Relaxed structures: amorphous In58Ga30Sn12 oxide

A learned potential made each cell by melting and quenching, and DFT then relaxed it at 0 K.

A cell of the glass, with its volume free (Ga12In22O61Sn5), relaxed in r2SCAN+rVV10:
100
Lattice="10.7645 0 0 0 10.7645 0 0 0 10.7645" pbc="T T T"
O 10.194 0.377 0.008
In 3.895 10.039 0.083
Ga 5.698 2.016 0.401
O 7.575 2.136 0.373
In 4.117 6.665 0.436
O 2.511 5.113 0.566
O 1.555 2.482 0.674
Ga 1.288 6.68 0.73
O 7.611 4.96 0.823
Ga 8.727 0.924 1.054
O 4.073 1.308 1.211
O 5.255 3.626 1.375
Sn 0.714 0.909 1.544
In 3.229 3.356 1.538
In 8.43 7.032 1.605
O 10.524 7.387 1.632
O 7.95 10.122 1.555
O 1.997 10.164 1.676
O 4.574 9.39 1.923
In 9.341 3.818 1.978
O 5.393 6.504 2.064
O 9.822 1.752 2.304
O 2.332 7.071 2.333
Sn 6.481 4.726 2.556
In 0.952 8.608 2.84
In 3.671 0.235 3.065
O 7.67 3.132 3.135
O 8.463 5.587 3.062
O 7.224 8.129 3.073
Ga 5.329 8.201 3.112
O 0.145 4.218 3.309
O 10.32 10.141 3.342
O 1.627 1.325 3.489
O 2.928 3.875 3.531
Sn 8.426 9.582 3.734
In 2.91 5.916 3.976
O 7.491 0.556 4.066
Ga 1.349 3.081 4.097
O 4.632 1.659 4.293
O 5.491 4.833 4.268
O 4.951 9.831 4.435
O 4.269 7.423 4.513
In 9.892 5.621 4.577
O 9.747 7.788 4.555
Ga 8.24 2.238 4.65
O 1.858 9.093 4.669
Ga 5.927 0.58 5.092
In 0.688 0.157 5.161
O 1.15 6.067 5.216
O 9.759 1.438 5.501
In 4.732 3.317 5.497
O 9.215 3.907 5.654
O 7.782 9.191 5.655
O 7.536 6.119 5.751
O 6.805 2.368 5.943
In 5.442 6.327 5.867
O 1.342 2.963 5.957
O 3.522 5.088 5.986
In 3.71 9.123 6.038
In 0.668 8.005 6.135
Ga 8.564 7.583 6.167
O 2.583 0.24 6.298
O 10.557 9.821 6.711
O 5.732 0.014 6.892
In 1.754 4.893 6.938
Sn 10.243 2.696 7.017
In 7.702 4.402 7.001
O 10.018 6.727 7.02
O 5.33 8.067 7.107
O 5.671 4.662 7.211
Ga 6.811 9.326 7.259
O 4.403 2.288 7.438
O 2.398 7.983 7.364
Sn 2.61 1.412 7.898
O 0.126 4.307 8.025
O 7.817 7.891 7.958
O 0.559 1.447 8.216
In 6.575 1.472 8.163
O 8.465 2.687 8.205
Ga 4.574 3.976 8.623
O 7.875 10.476 8.646
O 2.667 3.474 8.748
In 10.047 10.508 8.679
O 7.991 5.32 8.904
Ga 1.906 8.708 8.989
In 6.387 6.79 9.074
In 9.59 6.931 9.083
O 0.086 8.69 9.233
O 2.692 10.501 9.17
O 5.976 3.052 9.499
O 4.719 5.642 9.492
In 0.934 3.973 10.013
O 0.426 6.028 10.01
O 5.65 0.382 10.09
Ga 8.017 3.771 10.064
O 5.354 8.311 10.213
O 8.076 7.691 10.48
In 7.044 9.564 10.518
O 2.547 7.978 10.573
O 9.781 3.613 10.734

A cell of the glass, with its volume free (Ga11In23O61Sn5), relaxed in r2SCAN+rVV10:
100
Lattice="10.9234 0 0 0 10.9234 0 0 0 10.9234" pbc="T T T"
In 2.924 4.764 0.03
Ga 8.671 2.767 0.128
O 4.874 8.774 0.179
In 0.982 7.526 0.286
O 6.261 6.23 0.459
O 8.533 4.585 0.635
Ga 4.111 10.42 0.551
O 10.508 6.132 0.669
O 10.905 9.38 0.73
O 3.263 2.79 0.897
Ga 6.372 8.015 0.851
O 8.013 8.846 0.87
O 5.384 0.677 1.196
O 0.65 3.584 1.335
Sn 1.555 1.822 1.667
O 5.95 3.374 1.675
O 8.736 2.468 1.934
O 3.496 5.489 1.895
O 2.775 10.914 1.891
In 6.877 5.2 2.139
O 2.052 7.963 2.067
Sn 10.056 4.545 2.158
In 6.709 1.468 2.576
O 8.253 0.073 2.694
O 6.599 7.656 2.721
In 0.972 9.67 2.7
O 0.316 0.7 2.829
In 4.083 3.654 2.837
In 8.358 9.016 2.961
O 8.641 5.637 3.206
O 0.528 5.6 3.339
Sn 2.505 6.511 3.346
O 10.27 8.501 3.433
O 2.332 2.414 3.49
In 9.51 1.372 3.788
O 4.963 2.053 3.848
O 10.198 3.357 4.005
In 3.448 0.567 4.08
O 5.974 4.848 4.201
O 3.048 4.853 4.443
Ga 10.624 6.997 4.391
In 5.735 8.325 4.463
In 1.164 3.807 4.633
O 3.889 7.473 4.615
O 2.065 9.91 4.626
O 5.099 10.301 4.559
O 7.451 1.523 4.712
O 1.441 7.182 4.984
O 7.529 9.31 4.993
In 7.919 5.595 5.209
In 6.001 2.977 5.463
O 10.29 0.451 5.69
Sn 6.613 -0.001 5.814
O 9.58 6.687 5.832
In 4.497 5.773 5.869
O 6.394 6.903 6.029
Ga 2.543 8.332 6.004
Ga 1.11 10.798 6.032
O 2.581 1.114 6.08
O 7.704 3.874 6.276
O 5.345 1.306 6.684
O 1.454 3.784 6.73
O 4.484 3.872 6.676
O 0.931 9.038 6.854
Ga 3.031 2.777 6.966
O 3.073 6.745 7.163
O 9.052 8.989 7.172
O 3.695 9.255 7.241
O 7.957 1.157 7.464
Ga 10.474 7.875 7.513
Sn 9.532 10.859 7.54
In 7.195 7.967 7.741
O 6.484 9.944 7.679
In 3.948 0.246 7.951
In 1.64 5.568 7.994
In 8.082 3.193 8.141
O 0.416 0.548 8.151
O 10.625 6.167 8.224
O 2.912 1.979 8.623
O 5.534 7.055 8.712
O 7.577 5.042 8.882
Ga 7.005 0.363 9.058
In 3.829 8.135 9.101
In 0.843 2.452 9.165
O 10.861 8.585 9.334
O 9.735 3.101 9.462
O 8.352 7.588 9.468
O 8.744 10.612 9.514
O 5.235 0.556 9.568
O 1.511 4.31 9.569
Ga 6.004 5.556 9.678
O 4.718 4.267 9.896
In 9.322 5.745 9.9
O 2.983 10.022 9.907
In 0.945 10.329 9.944
O 7.241 2.179 9.967
O 2.498 6.763 9.991
Ga 9.225 8.994 10.412
O 0.821 1.233 10.828
In 5.15 2.374 10.765

A cell of the glass, with its volume free (Ga12In22O59Sn4), relaxed in r2SCAN+rVV10:
97
Lattice="10.7832 0 0 0 10.7832 0 0 0 10.7832" pbc="T T T"
In 5.226 4.304 0.032
In 7.157 0.955 0.098
Sn 8.595 4.223 0.146
O 3.077 4.121 0.214
O 1.586 6.864 0.209
In 5.327 8.057 0.282
O 10.771 9.282 0.411
Ga 3.9 10.748 0.441
O 0.367 1.072 0.75
O 5.662 10.367 0.716
O 6.963 5.284 0.792
In 2.118 2.392 0.986
O 5.927 2.523 0.961
O 9.62 6.345 1.024
O 6.794 8.215 1.736
O 2.653 0.22 1.837
O 8.227 0.511 1.788
Ga 0.924 10.148 1.753
Ga 2.37 7.096 1.889
O 4.192 7.109 1.851
O 8.83 3.619 2.068
In 10.765 4.842 2.13
In 8.04 6.733 2.315
In 9.813 1.747 2.548
O 0.893 3.018 2.633
Ga 5.43 2.329 2.683
O 3.597 2.641 2.674
O 1.633 8.578 2.711
O 1.751 5.645 2.816
In 6.939 9.934 2.899
O 0.013 10.771 3.25
O 5.303 0.605 3.602
In 3.116 0.847 3.822
O 9.456 5.454 3.813
In 4.906 6.757 3.755
O 8.678 8.403 3.755
O 6.93 5.904 3.93
O 6.52 2.967 3.999
Ga 8.014 4.089 4.024
In 2.42 3.963 4.056
O 4.308 4.84 4.306
O 8.003 0.179 4.471
O 9.395 2.804 4.49
O 5.95 8.523 4.506
Ga 1.984 8.518 4.553
Sn 9.695 9.92 4.702
O 2.188 2.126 5.117
O 3.375 7.454 5.059
O 2.842 10.081 5.149
O 0.309 8.578 5.317
In 6.459 1.286 5.402
In 7.676 7.453 5.358
O 1.474 5.102 5.618
In 10.221 5.057 5.698
O 10.573 0.52 5.924
In 5.441 4.422 5.943
In 4.608 9.221 5.982
O 7.497 4.177 6.1
Ga 9.599 2.037 6.153
O 5.046 2.406 6.505
O 9.398 6.722 6.623
O 8.826 9.22 6.693
O 6.11 10.462 6.794
In 1.582 1.079 6.882
Ga 2.419 5.931 6.944
O 6.573 6.677 6.939
O 8.017 1.484 7.005
O 9.994 3.59 7.122
O 4.175 5.481 7.267
Sn 10.658 8.259 7.303
O 1.776 7.631 7.38
Ga 7.748 10.452 7.624
O 3.356 0.24 7.704
O 4.322 8.378 7.803
O 2.385 2.878 7.884
In 7.631 3.297 8.047
Ga 5.152 6.824 8.228
Sn 4.104 2.058 8.314
O 0.693 9.821 8.32
O 0.095 1.557 8.459
In 8.086 6.844 8.454
O 1.526 5.358 8.57
In 2.669 9.207 8.645
In 0.542 3.527 8.809
O 5.623 3.236 8.99
O 8.359 4.947 9.074
O 9.887 7.634 9.097
O 6.468 7.654 9.395
O 8.213 10.511 9.396
In 10.287 0.13 9.809
O 4.369 6.188 9.918
O 8.254 2.48 9.963
Ga 2.581 5.608 10.028
O 3.464 1.454 10.246
O 3.44 9.086 10.559
O 10.662 4.059 10.768
Ga 10.631 7.516 10.76

A cell of the glass, with its volume free (Ga12In22O59Sn4), relaxed in r2SCAN+rVV10:
97
Lattice="10.7911 0 0 0 10.7911 0 0 0 10.7911" pbc="T T T"
O 1.339 5.405 0.172
O 6.557 7.635 0.192
O 0.895 8.278 0.331
O 1.591 2.406 0.387
In 6.849 9.65 0.371
O 6.812 4.806 0.603
Ga 3.235 1.548 0.824
O 4.647 2.723 0.776
O 9.373 6.87 0.98
O 5.344 0.094 1.127
Ga 7.553 6.391 1.115
In 2.754 7.148 1.236
Ga 1.182 3.956 1.337
In 10.068 9.127 1.463
O 8.256 1.683 1.695
Sn 6.257 1.921 1.713
In 4.753 4.645 1.731
O 7.931 9.304 2.234
O 2.724 4.008 2.346
O 10.432 4.104 2.298
O 10.517 0.176 2.403
O 2.908 0.823 2.444
O 4.522 6.602 2.378
O 2.829 8.857 2.434
O 6.088 3.551 2.918
In 4.466 10.054 2.876
O 1.489 6.374 3.001
O 7.567 6.475 2.988
In 10.011 6.137 3.051
In 8.512 0.345 3.343
Ga 1.258 0.761 3.287
O 10.235 8.202 3.403
O 6.169 0.788 3.473
Ga 2.384 4.933 3.906
Ga 7.516 8.224 3.875
Ga 10.11 3.228 4.015
In 1.56 8.321 3.973
O 0.96 2.386 4.155
O 5.658 8.501 4.151
In 7.199 4.614 4.308
Ga 4.802 6.772 4.262
O 8.759 2.05 4.446
O 9.251 4.793 4.501
O 4.093 5.079 4.519
O 1.272 10.305 4.661
O 3.879 10.595 4.823
O 8.226 9.77 4.896
In 5.098 1.527 5.146
O 3.376 7.681 5.262
O 8.395 7.233 5.404
O 1.41 4.93 5.481
O 6.148 5.885 5.638
O 6.445 3.076 5.712
O 3.602 2.764 5.792
O 0.589 7.781 5.801
Sn 9.628 8.71 5.883
Sn 4.454 9.241 6.128
In 1.569 2.948 6.192
In 8.253 2.257 6.492
In 4.818 4.329 6.519
Ga 1.548 10.466 6.463
O 10.256 2.965 6.556
In 2.019 6.627 6.669
O 10.556 10.198 6.829
O 5.434 0.252 6.914
O 5.944 8.395 7.079
In 7.418 6.756 7.225
O 2.791 9.357 7.34
O 1.802 1.243 7.366
O 3.576 5.627 7.555
Ga 6.911 9.924 7.632
O 8.075 0.613 7.711
O 8.516 8.698 7.759
O 7.933 3.764 7.967
In 9.967 4.015 8.308
O 4.905 3.206 8.488
O 1.362 3.605 8.533
O 9.454 5.983 8.623
O 6.172 6.03 8.697
O 1.537 7.021 8.71
In 9.63 10.373 8.657
In 5.157 1.186 8.965
Sn 1.335 1.649 9.298
In 2.683 5.041 9.301
O 6.109 10.139 9.306
In 2.205 9.017 9.401
In 6.553 4.05 9.48
O 0.748 10.509 9.496
O 10.024 2.092 9.562
O 3.222 0.831 9.858
Ga 5.17 6.986 9.919
In 10.679 6.714 10.08
O 6.913 2.006 10.313
O 3.806 8.181 10.352
O 8.867 10.341 10.638
Ga 8.687 1.492 10.7
O 4.119 5.582 10.674

A cell of the glass, with its volume free (Ga12In22O61Sn5), relaxed in r2SCAN+rVV10:
100
Lattice="10.7515 0 0 0 10.7515 0 0 0 10.7515" pbc="T T T"
In 9.562 3.711 0.021
Ga 5.918 0.662 0.081
Sn 2.983 10.323 0.201
In 6.453 8.164 0.277
In 6.019 4.235 0.519
Sn 9.705 7.313 0.6
O 2.685 4.971 0.957
O 10.1 5.48 1.083
O 10.351 10.451 1.058
O 2.232 1.164 1.222
O 7.405 0.291 1.3
O 5.588 2.331 1.287
O 2.619 8.631 1.297
In 3.761 6.688 1.456
O 8.117 8.18 1.489
O 4.605 10.592 1.512
O 8.061 3.567 1.671
O 10.726 3.198 2.147
O 5.475 7.913 2.225
In 0.439 1.215 2.26
In 3.853 1.877 2.32
O 5.319 5.301 2.413
O 10.525 8.03 2.36
In 8.866 9.854 2.447
In 1.464 4.692 2.594
In 7.396 1.884 2.708
Ga 9.266 4.289 2.941
O 2.426 6.62 3.14
Sn 1.636 8.542 3.052
O 8.176 5.985 3.215
Ga 6.469 6.648 3.308
O 9.35 0.892 3.379
O 3.136 3.528 3.406
In 4.954 9.621 3.393
O 1.2 10.452 3.522
Ga 4.64 4.507 4.034
O 10.649 5.111 3.954
O 6.664 0.167 4.106
O 5.925 3.034 4.101
In 9.736 6.955 4.116
O 4.103 0.787 4.171
O 8.619 3.168 4.368
O 3.221 8.897 4.435
O 6.242 8.15 4.704
O 9.053 8.933 4.662
O 0.751 7.862 4.835
O 6.152 5.553 4.942
O 1.273 2.154 5.077
In 2.331 0.271 5.24
In 9.971 1.576 5.311
Ga 7.349 4.065 5.416
O 3.587 5.274 5.438
Sn 5.57 1.548 5.465
In 2.646 7.124 5.65
Sn 7.404 9.674 5.628
In 2.369 3.669 6.065
Ga 10.648 8.941 6.107
Ga 5.962 6.982 6.279
O 8.611 0.347 6.371
O 4.195 2.579 6.434
O 8.52 5.23 6.352
O 0.56 10.598 6.483
O 6.941 2.649 6.594
O 1.062 5.351 6.554
O 5.896 10.678 6.639
Ga 10.179 4.585 6.852
O 10.054 2.739 7.11
O 4.348 7.641 7.067
O 3.21 10.73 7.139
O 9.729 7.786 7.221
O 1.559 8.221 7.208
O 7.075 8.347 7.191
O 6.044 5.683 7.643
In 8.019 1.443 8.099
In 4.789 9.606 8.083
Ga 1.875 9.838 8.063
O 2.406 3.145 8.185
In 0.628 6.783 8.431
Ga 8.525 8.491 8.425
In 4.473 2.366 8.505
In 7.905 5.523 8.458
In 0.668 2.136 8.653
O 9.99 5.175 8.686
In 4.365 6.142 8.735
O 8.658 10.189 8.991
O 2.381 5.959 9.134
O 6.375 1.709 9.28
O 1.036 0.151 9.36
O 3.104 9.076 9.361
O 9.507 1.785 9.67
O 4.389 4.097 9.729
O 8.057 7.252 9.751
O 5.947 9.688 9.832
O 4.074 0.873 9.89
O 10.65 8.189 9.878
O 7.628 4.234 9.975
Ga 2.41 4.288 9.989
Ga 10.017 10.701 10.073
O 0.851 3.366 10.301
O 5.213 6.53 10.616
